Relaxed structures from a DFT study of randomly placed interstitial C atoms in Al3Sc (Pm-3m); 12.0 per 100 lattice sites

They can include metastable forms, forms that only their symmetry keeps from distorting, and reference structures, such as a clean host or a free molecule. Many lattices were held, and may come from another functional. Learned potentials proposed many of the starting structures, and made any amorphous part.

A periodic cell (156 Al, 25 C and 52 Sc atoms), relaxed in PBEsol with the lattice free:
233
Lattice="-0.007 8.2416 -12.4354 -0.0049 12.3598 8.2886 16.6763 -0.009 0.0034" pbc="T T T"
Sc 4.129 8.237 -12.412
Al 6.217 8.231 -10.405
Al 10.489 8.232 -10.407
Al 1.986 8.257 -10.433
Al 4.151 10.297 -10.424
Al 8.349 10.309 -10.374
Al 16.629 10.264 -10.364
Al 14.596 8.236 -10.326
Al 12.538 10.271 -10.344
Sc 4.028 8.22 -8.506
Al 1.996 6.131 -8.407
Al 6.221 6.106 -8.359
C 6.239 8.134 -8.395
Sc 8.444 8.125 -8.391
Al 1.954 10.318 -8.378
Al 6.313 10.26 -8.354
C 6.248 12.432 -8.352
Al 10.505 6.111 -8.281
Al 14.58 6.172 -8.274
Sc 16.658 8.223 -8.284
Sc 12.472 8.258 -8.266
Al 14.568 10.204 -8.305
C 8.37 10.319 -8.343
Al 10.423 10.351 -8.289
Sc 4.107 12.258 -8.26
Sc 12.702 12.348 -8.28
C 1.945 12.355 -8.277
C 10.555 12.4 -8.273
Sc 16.454 12.354 -8.32
Al 2.032 14.382 -8.278
Sc 8.395 12.544 -8.227
C 4.084 8.127 -6.354
Al -0.004 6.112 -6.272
Al 4.134 6.118 -6.303
Al 2.059 8.232 -6.324
Al 6.252 8.168 -6.348
Al 8.304 10.193 -6.296
Al 1.965 12.348 -6.251
Al 6.253 12.382 -6.307
Al 4.213 14.458 -6.26
Al 6.282 16.472 -6.257
Al 10.457 4.133 -6.202
Al 14.591 4.102 -6.181
Al 6.221 4.224 -6.22
Al 8.358 6.167 -6.186
Al 12.498 6.159 -6.189
C 8.405 8.17 -6.21
Al 10.445 8.222 -6.163
Al 14.551 8.214 -6.236
Al 4.217 10.173 -6.239
Al 12.504 10.292 -6.15
Al 16.611 10.297 -6.247
Al 10.501 12.387 -6.219
Al 16.551 14.385 -6.164
Al 12.474 14.474 -6.182
Al 2.078 16.509 -6.161
C 8.341 16.529 -6.23
C 12.496 16.499 -6.222
Al 14.523 16.498 -6.192
Al 10.434 16.553 -6.227
Al 14.579 12.38 -6.14
Al 8.42 14.512 -6.117
Sc 0.036 8.212 -4.333
Al 2.116 10.318 -4.264
Sc 4.154 12.497 -4.274
Al 2.039 6.096 -4.189
Sc 4.187 8.087 -4.196
C 4.171 10.312 -4.216
Al 6.197 10.282 -4.168
Sc 8.295 12.207 -4.21
Sc 0.013 12.37 -4.159
Al 2.026 14.467 -4.168
Sc 4.266 16.413 -4.177
Sc 4.175 4.15 -4.123
Sc 12.48 4.061 -4.13
Sc 16.669 4.096 -4.134
Sc 8.354 4.235 -4.124
Al 6.265 6.12 -4.107
Al 14.567 6.138 -4.149
Al 10.466 6.169 -4.124
Sc 12.545 8.242 -4.112
Al 10.442 10.277 -4.14
Al 14.602 10.32 -4.129
Sc 12.486 12.384 -4.116
Al 6.332 14.417 -4.111
C 8.362 14.379 -4.062
Al 10.404 14.433 -4.078
Al 14.54 14.398 -4.085
C 2.061 16.498 -4.131
Sc 16.537 16.489 -4.147
Sc 8.37 16.574 -4.061
Al 2.045 18.544 -4.149
Al 6.199 18.547 -4.123
Al 10.437 18.584 -4.13
Al 14.594 18.592 -4.109
Sc 8.247 20.572 -4.141
Sc 8.225 8.217 -4.028
Sc 12.471 16.524 -4.033
Al 0.034 6.203 -2.182
C 0.064 8.262 -2.178
Al 4.106 10.288 -2.15
Al 8.291 2.042 -2.082
Al 12.497 2.039 -2.096
Al 0.025 2.053 -2.107
Al 4.215 2.079 -2.059
Al 10.404 4.109 -2.066
Al 2.123 4.153 -2.077
Al 14.541 4.162 -2.085
Al 12.477 6.12 -2.142
Al 2.102 8.185 -2.137
Al 10.4 8.202 -2.133
Al 14.666 8.175 -2.084
Al 0.095 10.294 -2.133
Al 12.503 10.323 -2.08
Al 14.616 12.334 -2.097
Al 2.054 12.372 -2.068
C 4.082 12.401 -2.087
Al 10.425 12.368 -2.058
Al 2.044 16.432 -2.093
Al 4.133 18.452 -2.14
Al 8.369 18.485 -2.06
Al 16.608 18.551 -2.065
Al 6.273 4.168 -2.043
Al 4.16 6.165 -2.037
Al 8.341 6.168 -2.03
C 4.114 8.189 -2.032
Al 8.337 10.302 -2.049
Al 6.146 12.256 -1.977
Al 4.15 14.421 -2.028
Al 8.36 14.421 -2.029
Al 12.488 14.448 -2.032
Al 16.631 14.389 -2.046
Al 6.244 16.442 -2.027
Al 10.451 16.508 -1.959
Al 14.565 16.486 -2.029
Al 12.542 18.55 -2.006
Al 6.16 8.337 -1.934
Al 10.409 2.013 -0.122
Sc 12.402 8.129 -0.067
C 10.443 0.001 -0.007
Sc 12.613 0.024 -0.033
Sc 16.662 0.032 -0.006
Al 2.092 2.06 0.026
Al 6.243 2.059 0.023
Al 14.596 2.073 -0.021
C 2.146 4.077 -0.03
Sc 8.351 4.087 0.016
Sc 12.366 4.096 0.025
C 14.527 4.094 -0.047
Sc 0.001 4.18 -0.028
Al 10.371 6.137 -0.004
Al 14.548 6.161 -0.031
Sc 0.142 8.156 -0.006
C 14.604 8.202 -0.044
Sc 8.445 8.258 -0.005
Al 10.462 10.317 0.004
C 12.488 10.309 -0.041
Al 14.545 10.251 -0.034
Sc 16.646 12.297 -0.009
Sc 12.536 12.483 0.023
Al 1.999 14.428 0.016
Al 6.231 14.437 0.048
Al 14.618 14.42 0.025
Sc 16.638 16.445 -0.014
Sc 4.113 16.451 -0.024
Sc 8.339 16.486 0.037
Sc 12.546 16.46 0.04
Sc 4.31 4.169 0.055
Al 2.153 6.099 0.078
Al 6.308 6.198 0.062
C 6.239 8.227 0.109
Al 2.047 10.338 0.051
Al 6.273 10.311 0.053
Sc 4.062 12.372 0.108
C 6.253 12.39 0.062
Sc 8.44 12.382 0.053
Al 10.46 14.48 0.054
Sc 4.032 8.262 0.152
Al 14.549 4.199 1.993
Al 8.416 6.214 2.028
Al 10.45 8.206 2.029
Al 14.654 8.197 2.004
Al 8.397 10.285 2.044
Al 12.571 10.322 2.001
Al 2.045 16.469 2.049
Al 2.077 4.12 2.076
Al 6.302 4.089 2.079
Al 10.452 4.151 2.111
Al -0.001 6.211 2.128
Al 4.082 6.185 2.143
Al 12.532 6.174 2.062
Al 6.22 8.301 2.117
Al 0.004 10.297 2.128
Al 2.042 12.341 2.125
Al 6.228 12.297 2.079
Al 14.644 12.333 2.087
Al 10.455 12.396 2.098
Al 16.666 14.38 2.073
Al 4.138 14.497 2.111
Al 8.343 14.483 2.118
Al 12.536 14.459 2.093
Al 2.051 8.243 2.22
C 0.032 8.26 2.175
Al 4.086 10.328 2.187
Sc 8.373 8.25 4.033
Sc 12.565 8.285 4.02
Al 6.199 6.223 4.117
Al 10.537 6.208 4.143
Al 14.583 6.219 4.125
Al 6.178 10.274 4.121
Al 10.441 10.309 4.098
Al 14.647 10.331 4.136
C 10.438 12.331 4.129
Sc 12.623 12.334 4.132
Sc 4.167 12.402 4.15
Al 6.225 14.45 4.128
Sc 4.11 8.223 4.194
Al 2.094 10.346 4.241
Sc 8.242 12.246 4.151
Sc 0.007 12.369 4.161
Al 2.097 14.422 4.181
C 8.258 14.435 4.158
Al 10.349 14.37 4.233
Al 14.615 14.415 4.172
Sc 16.662 8.234 4.351
Al 4.186 10.334 6.218
Al 8.329 10.288 6.214
Al 12.533 10.286 6.199
Al 10.445 12.294 6.2
Al 2.085 12.397 6.211
Al 14.657 12.391 6.2
Al 16.652 10.377 6.257
Al 6.168 12.336 6.252

A periodic cell (156 Al, 25 C and 52 Sc atoms), relaxed in PBEsol with the lattice free:
233
Lattice="-12.4079 -8.2386 -4.1631 -8.2877 4.1266 12.5216 -4.133 12.3568 -8.3328" pbc="T T T"
Al -14.513 4.139 -10.471
Al -12.5 6.212 -10.431
Al -14.523 2.03 -8.385
Sc -16.531 4.136 -8.408
Sc -12.46 8.215 -8.354
Al -14.448 -2.023 -8.308
C -10.335 4.146 -8.324
Al -14.507 6.199 -8.306
Al -10.342 6.172 -8.3
Sc -8.291 8.2 -8.35
Al -6.186 10.173 -8.326
Sc -12.513 4.138 -8.238
Al -12.381 -1.968 -6.271
Al -14.428 0.036 -6.292
Al -12.409 2.03 -6.269
Al -16.553 2.071 -6.338
Al -18.608 4.094 -6.275
Al -14.573 4.112 -6.3
Al -10.33 4.096 -6.268
Al -16.533 6.129 -6.26
Al -12.431 6.241 -6.262
Al -8.199 6.22 -6.291
Al -10.339 8.173 -6.261
Al -6.187 8.181 -6.275
Al -4.09 10.228 -6.295
Al -6.128 12.301 -6.255
Al -10.324 0.061 -6.239
Al -14.406 8.207 -6.217
Al -8.233 10.189 -6.232
Sc -12.425 -3.987 -4.26
Sc -12.516 4.132 -4.302
Sc -8.115 4.118 -4.339
C -12.436 -6.168 -4.222
Al -14.476 -1.954 -4.201
Sc -16.53 0.064 -4.248
Al -18.645 2.081 -4.219
Al -14.501 2.06 -4.231
Al -10.344 2.113 -4.17
Sc -16.552 4.114 -4.238
C -10.319 4.129 -4.218
Al -18.61 6.178 -4.179
Al -14.486 6.188 -4.191
Al -10.325 6.156 -4.224
Al -6.143 6.239 -4.204
C -18.57 8.227 -4.159
Sc -16.408 8.229 -4.196
Sc -8.253 8.211 -4.177
Sc -4.102 8.221 -4.198
Al -14.42 10.231 -4.208
Al -10.304 10.25 -4.159
Al -6.143 10.25 -4.212
Sc -8.133 12.301 -4.2
Al -10.313 -1.967 -4.119
Sc -12.395 0.035 -4.112
Al -6.15 2.05 -4.149
Sc -4.161 4.102 -4.06
Sc -12.385 8.216 -4.141
Sc -8.207 0.057 -4.038
Al -12.498 -6.123 -2.168
C -8.166 4.183 -2.158
C -12.431 -4.06 -2.066
Al -10.393 -4.082 -2.08
Al -8.299 -2.102 -2.084
C -4.175 -0.086 -2.084
C -16.541 0.005 -2.06
Al -18.584 0.064 -2.064
Al -14.494 0.184 -2.068
Al -10.32 0.152 -2.075
Al -16.598 2.089 -2.068
Al -12.397 2.134 -2.105
Al -18.653 4.054 -2.123
C -16.625 4.138 -2.056
C -12.46 4.139 -2.088
Al -10.302 4.158 -2.091
Al -6.146 4.171 -2.092
Al -2.107 4.193 -2.081
Al -20.708 6.125 -2.094
Al -16.566 6.157 -2.097
Al -12.427 6.162 -2.1
Al -8.219 6.2 -2.141
Al -4.106 6.242 -2.096
Al -14.48 8.139 -2.057
Al -10.312 8.124 -2.082
Al -18.606 8.231 -2.118
Al -6.173 8.255 -2.137
Al -12.408 10.197 -2.08
Al -8.257 10.225 -2.074
C -12.46 12.233 -2.068
Al -10.405 12.258 -2.123
Al -8.256 14.38 -2.093
Al -14.465 -4.096 -2.027
Al -16.468 -2.013 -2.043
Al -12.422 -2.001 -1.993
Al -6.175 -0.087 -2.04
Al -4.147 1.989 -1.968
Al -8.174 2.146 -2
Al -14.538 4.114 -1.972
Al -16.525 10.225 -2.049
Sc -20.803 8.355 -0.165
Al -22.785 6.124 -0.077
C -20.767 6.173 -0.065
Al -14.458 -6.217 0.025
Al -6.239 -2.2 0.023
Al -10.37 -2.026 0.046
Sc -8.246 -0.132 0.038
Al -2.079 2.055 0.004
Al -10.207 2.172 0.002
Sc -20.676 3.991 -0.011
Al -18.734 6.178 -0.013
Al -10.323 6.214 -0.02
Al -6.104 6.309 -0.035
Sc -16.683 8.205 0.016
Sc -12.406 8.191 0.018
Sc -8.219 8.187 -0.008
Al -14.566 10.162 0.033
Al -10.3 10.179 -0.002
Al -18.652 10.35 -0.018
Sc -8.342 12.367 -0.027
Al -10.449 14.447 0.023
Sc -12.429 -4.155 0.128
Sc -16.487 -4.121 0.098
Al -14.439 -1.976 0.122
C -12.404 -1.959 0.059
Sc -4.138 -0.139 0.131
Sc -16.533 0.058 0.128
Sc -12.392 0.237 0.059
Al -18.668 1.989 0.063
C -8.17 2.036 0.055
Al -6.144 2.009 0.137
Al -14.569 2.136 0.112
C -4.126 2.057 0.081
Sc -16.774 4.104 0.125
Sc -12.411 4.102 0.125
C -14.58 4.169 0.111
C -10.254 4.214 0.07
Sc -8.062 4.237 0.058
Sc -4.138 4.259 0.056
Al -14.571 6.196 0.054
Sc -12.478 12.164 0.115
Al -20.763 6.255 2.013
Al -14.477 -4.141 2.149
Al -8.273 -2.137 2.097
Al -16.53 -2.004 2.142
Al -12.378 -2.014 2.092
Al -6.168 -0.065 2.147
Al -10.334 0.026 2.093
Al -20.725 2.055 2.133
Al -4.026 2.07 2.105
Al -8.153 2.153 2.099
Al -22.763 4.079 2.093
Al -18.697 4.156 2.13
Al -14.531 4.17 2.128
Al -10.194 4.202 2.126
Al -16.644 6.23 2.107
Al -12.383 6.253 2.117
Al -14.524 8.204 2.064
Al -10.298 8.177 2.081
C -20.779 8.317 2.06
Al -18.726 8.291 2.13
Al -12.414 10.208 2.108
Al -8.243 10.226 2.053
Al -16.596 10.308 2.065
Al -10.335 12.222 2.072
Al -18.668 12.307 2.081
Al -14.535 12.278 2.138
Al -12.518 14.324 2.096
Al -18.656 -0.005 2.152
Al -14.506 0.035 2.164
Al -16.598 2.045 2.165
Al -12.38 2.058 2.206
Al -8.172 6.245 2.204
C -8.125 4.228 2.261
Al -6.101 4.162 2.26
Sc -8.353 0.029 4.071
Sc -20.684 4.187 4.13
Sc -16.567 4.154 4.075
Al -14.476 6.213 4.089
Sc -12.415 8.244 4.096
Al -14.47 10.317 4.143
Al -10.337 10.258 4.137
Sc -12.383 12.299 4.137
Sc -12.43 16.367 4.096
C -18.724 -4.058 4.154
Sc -16.573 -4.1 4.239
Al -14.465 -2.083 4.186
Al -18.665 -2.009 4.221
Sc -12.374 -0.125 4.194
Sc -20.732 0.025 4.249
Sc -16.541 0.009 4.193
C -6.173 -0.041 4.173
Al -14.45 2.041 4.177
Al -6.149 1.999 4.178
Al -18.643 2.078 4.174
C -12.405 2.062 4.227
Al -10.371 2.085 4.186
Sc -12.39 4.246 4.166
Al -18.644 6.241 4.192
Al -10.299 6.236 4.181
Sc -16.446 8.249 4.226
Sc -8.266 8.247 4.205
Sc -8.259 4.047 4.423
Al -6.176 6.184 4.372
Al -18.745 -4.071 6.183
Al -16.585 -1.927 6.234
Al -18.618 0.113 6.235
Al -12.425 2.041 6.249
Al -14.527 4.114 6.238
Al -16.532 6.142 6.247
Al -14.385 8.273 6.232
Al -20.837 -2.017 6.278
Al -10.354 -0.125 6.288
Al -14.487 -0.015 6.293
Al -16.546 2.093 6.291
C -16.57 4.118 6.28
Al -6.191 4.106 6.31
Al -10.408 4.208 6.264
Al -12.411 6.24 6.262
Al -8.348 6.248 6.302
C -12.356 8.267 6.281
Al -10.333 8.263 6.287
Al -12.389 10.302 6.254
Al -8.347 1.923 6.359
Al -18.708 -1.984 8.241
Sc -12.442 4.128 8.24
Sc -16.619 0.025 8.346
Sc -12.411 -0.02 8.317
Al -14.492 1.999 8.337
Al -10.399 1.991 8.353
C -8.358 1.998 8.407
Sc -8.487 4.194 8.37
Al -10.417 6.245 8.447
Al -12.434 2.001 10.42
Al -10.455 4.093 10.459

A periodic cell (156 Al, 25 C and 52 Sc atoms), relaxed in PBEsol with the lattice free:
233
Lattice="-4.1395 12.4807 0.0115 -0.0066 -0.0175 -16.5427 -16.5521 -4.1583 -0.0109" pbc="T T T"
Sc -12.561 0.009 -16.498
Al -10.424 2.031 -16.453
Al -6.13 2.124 -16.513
Sc -12.457 4.149 -16.484
C -6.244 4.168 -16.537
Sc -4.039 4.251 -16.517
Al -10.415 6.247 -16.498
Al -6.278 6.187 -16.464
Al -14.54 6.274 -16.54
Sc -4.146 8.159 -16.516
Sc -16.601 8.316 -16.525
Sc -8.421 4.094 -16.44
Al -4.043 2.037 -14.553
Al -4.125 10.478 -14.552
C -16.534 -4.111 -14.472
Al -16.552 -2.066 -14.484
Al -12.485 -2.136 -14.482
Al -14.526 -0.094 -14.464
Al -10.289 -0.077 -14.528
C -8.213 -0.108 -14.497
Al -6.189 -0.061 -14.52
C -16.523 0.013 -14.507
Al -2.018 -0.003 -14.479
Al -16.525 2.058 -14.511
Al -6.185 4.118 -14.476
Al -1.962 4.105 -14.512
Al -18.545 4.153 -14.52
Al -14.578 4.172 -14.519
Al -16.61 6.236 -14.459
Al -12.51 6.33 -14.513
Al -8.312 6.282 -14.497
Al -10.348 8.303 -14.506
Al -6.261 8.261 -14.498
Al -14.541 8.36 -14.477
Al -12.385 10.345 -14.506
Al -8.281 10.288 -14.481
Al -8.294 1.95 -14.399
Al -12.543 2.079 -14.45
Al -10.461 4.228 -14.445
Al -4.037 6.236 -14.45
Al -18.645 8.371 -14.445
Sc -4.104 8.456 -12.599
Sc -12.338 -0.101 -12.475
Sc -4.175 -0.001 -12.526
Sc -3.953 4.046 -12.454
Al -6.08 6.184 -12.512
Al -6.252 10.38 -12.505
Al -10.37 -2.177 -12.429
Al -14.534 2.04 -12.367
C -8.304 2.037 -12.366
Al -2.021 2.032 -12.372
Al -18.566 2.103 -12.404
C -12.492 2.07 -12.429
Al -10.387 2.134 -12.424
Al -6.246 2.096 -12.439
Sc -16.563 4.144 -12.401
C -6.12 4.138 -12.398
C -10.448 4.234 -12.435
Sc -12.64 4.255 -12.431
Sc -8.274 4.257 -12.361
C -4.037 6.236 -12.43
Al -18.575 6.266 -12.403
Al -14.567 6.31 -12.414
Al -10.417 6.281 -12.422
Sc -16.601 8.317 -12.381
Sc -12.427 8.321 -12.422
Sc -8.23 8.264 -12.384
Al -10.306 10.285 -12.416
Al -14.465 -2.08 -12.348
Sc -8.248 -0.153 -12.322
Sc -16.565 -0.051 -12.316
Sc -0.019 0.007 -12.272
Al -12.362 -2.058 -10.37
Al -12.42 2.026 -10.399
Al -8.313 2.018 -10.352
Al -6.159 4.112 -10.353
Al -18.643 4.184 -10.386
Al -10.436 4.169 -10.405
Al -12.502 6.279 -10.402
Al -4.09 6.297 -10.393
Al -14.462 8.335 -10.399
Al -10.351 8.335 -10.356
Al -6.19 8.373 -10.354
C -4.158 8.368 -10.409
Al -4.12 10.384 -10.4
Al -16.59 -2.044 -10.272
Al -14.482 -0.078 -10.304
Al -10.346 -0.067 -10.311
Al -6.164 -0.039 -10.289
C -4.144 -0.041 -10.331
Al -2.14 -0.029 -10.337
Al -16.59 2.017 -10.298
Al -4.131 2.016 -10.305
Al -14.589 4.107 -10.343
Al -16.551 6.235 -10.326
Al -8.227 6.312 -10.291
Al -18.6 8.355 -10.314
Al -12.379 10.337 -10.294
Al -8.301 10.398 -10.32
Al -2.029 4.105 -10.236
Al -10.359 2.009 -8.378
Sc -12.448 4.127 -8.425
Sc -8.326 4.052 -8.361
Sc -12.428 8.266 -8.358
Sc -4.253 12.424 -8.351
Sc -12.394 -0.021 -8.283
Sc -8.247 -0.019 -8.258
Al -14.495 1.988 -8.328
Al -6.219 2.065 -8.264
Sc -16.577 4.029 -8.254
Sc -4.19 4.195 -8.28
C -16.52 6.218 -8.267
Al -14.492 6.191 -8.297
Al -10.332 6.235 -8.34
C -8.28 6.238 -8.262
Al -6.249 6.236 -8.27
Al -2.073 6.196 -8.254
Al -18.547 6.316 -8.267
C -18.601 8.388 -8.289
Sc -16.419 8.411 -8.254
Sc -4.111 8.387 -8.257
Al -14.465 -2.063 -8.236
Al -10.296 -2.029 -8.248
Sc -16.555 -0.03 -8.19
Al -2.115 2.125 -8.164
Sc -8.281 8.43 -8.22
Al -10.369 10.408 -8.192
Al -6.247 10.393 -8.18
Sc -4.111 -0.011 -8.128
Al -16.532 -2.153 -6.16
Al -12.327 -2.006 -6.193
Al -14.413 -0.002 -6.223
Al -6.217 0.034 -6.166
Al -2.041 -0.016 -6.163
Al -10.34 0.054 -6.204
Al -16.49 2.058 -6.222
Al -12.41 2.072 -6.248
Al -8.315 2.06 -6.226
Al -4.188 2.158 -6.188
Al -18.645 4.132 -6.152
C -12.418 4.106 -6.238
Al -6.265 4.142 -6.2
Al -14.446 4.16 -6.212
Al -10.392 4.153 -6.231
Al -2.103 4.213 -6.192
Al -16.51 6.202 -6.218
Al -12.414 6.183 -6.201
Al -8.355 6.193 -6.231
Al -4.208 6.267 -6.163
C -12.407 8.244 -6.199
Al -18.666 8.281 -6.241
Al -14.424 8.261 -6.178
Al -10.39 8.267 -6.179
Al -6.18 8.357 -6.151
C -4.166 12.421 -6.178
C -4.134 8.302 -6.126
Al -12.374 10.33 -6.144
Al -8.356 10.419 -6.118
Al -4.135 10.369 -6.12
Al -14.422 -2.077 -4.185
Sc -16.526 4.132 -4.181
Sc -8.319 4.152 -4.155
C -2.069 4.217 -4.164
Sc -8.325 8.216 -4.159
Sc -16.544 8.303 -4.212
C -16.473 -2.082 -4.124
Al -10.366 -2.073 -4.1
C -8.33 -2.082 -4.122
Sc -12.409 0.043 -4.133
Sc -16.434 0.109 -4.129
Sc -8.294 0.1 -4.094
Sc -4.083 0.125 -4.134
Al -18.616 2.096 -4.125
Al -14.443 2.123 -4.104
Al -10.358 2.12 -4.096
Al -6.248 2.115 -4.093
Al -1.993 2.174 -4.121
Sc -4.261 4.212 -4.091
Al -18.572 6.168 -4.128
Al -14.513 6.203 -4.118
Al -10.361 6.173 -4.104
Al -6.277 6.218 -4.112
Al -10.368 10.408 -4.103
C -8.279 10.405 -4.098
Al -6.252 10.366 -4.078
Sc -12.427 4.197 -4.048
Sc -12.42 8.198 -4.017
Sc -4.161 8.297 -3.958
Sc -4.119 12.364 -3.984
Al -12.452 -2.093 -2.092
Al -16.463 -2.049 -2.123
Al -14.421 0.048 -2.083
Al -6.176 0.042 -2.123
Al -2.086 -0.004 -2.082
Al -10.396 0.056 -2.061
Al -8.294 2.141 -2.098
Al -4.154 2.091 -2.061
Al -16.514 2.163 -2.071
Al -18.564 4.123 -2.059
Al -2.052 4.251 -2.127
Al -16.56 6.239 -2.117
Al -8.349 6.213 -2.067
Al -18.528 8.303 -2.085
Al -14.558 8.31 -2.051
Al -12.362 10.395 -2.094
Al -8.344 10.356 -2.08
Al -12.456 2.109 -2.046
Al -10.384 4.137 -2.019
Al -14.509 4.19 -2.04
Al -6.274 4.195 -2.031
Al -12.445 6.214 -1.973
Al -4.147 6.245 -2.042
Al -6.252 8.187 -2.033
Al -10.356 8.264 -2.021
Al -4.116 10.327 -2.029
Sc -16.556 -4.076 -0.148
Al -14.46 -2.065 -0.053
Al -10.402 -2.05 -0.079
Sc -16.526 0.002 -0.15
Sc -8.179 0.024 -0.141
Al -2.054 2.09 -0.092
Al -10.31 10.328 -0.068
Sc -4.082 -0.131 -0.013
C -10.371 0.006 -0.034
Al -18.535 2.133 -0.041
Al -14.518 2.147 -0.015
C -4.074 2.065 -0.038
Sc -16.554 4.206 -0.011
Al -18.624 6.226 -0.036
Sc -8.269 8.284 -0.02
Sc -12.462 8.371 -0.034
Al -6.175 10.312 -0.011
C -4.128 10.363 -0.035
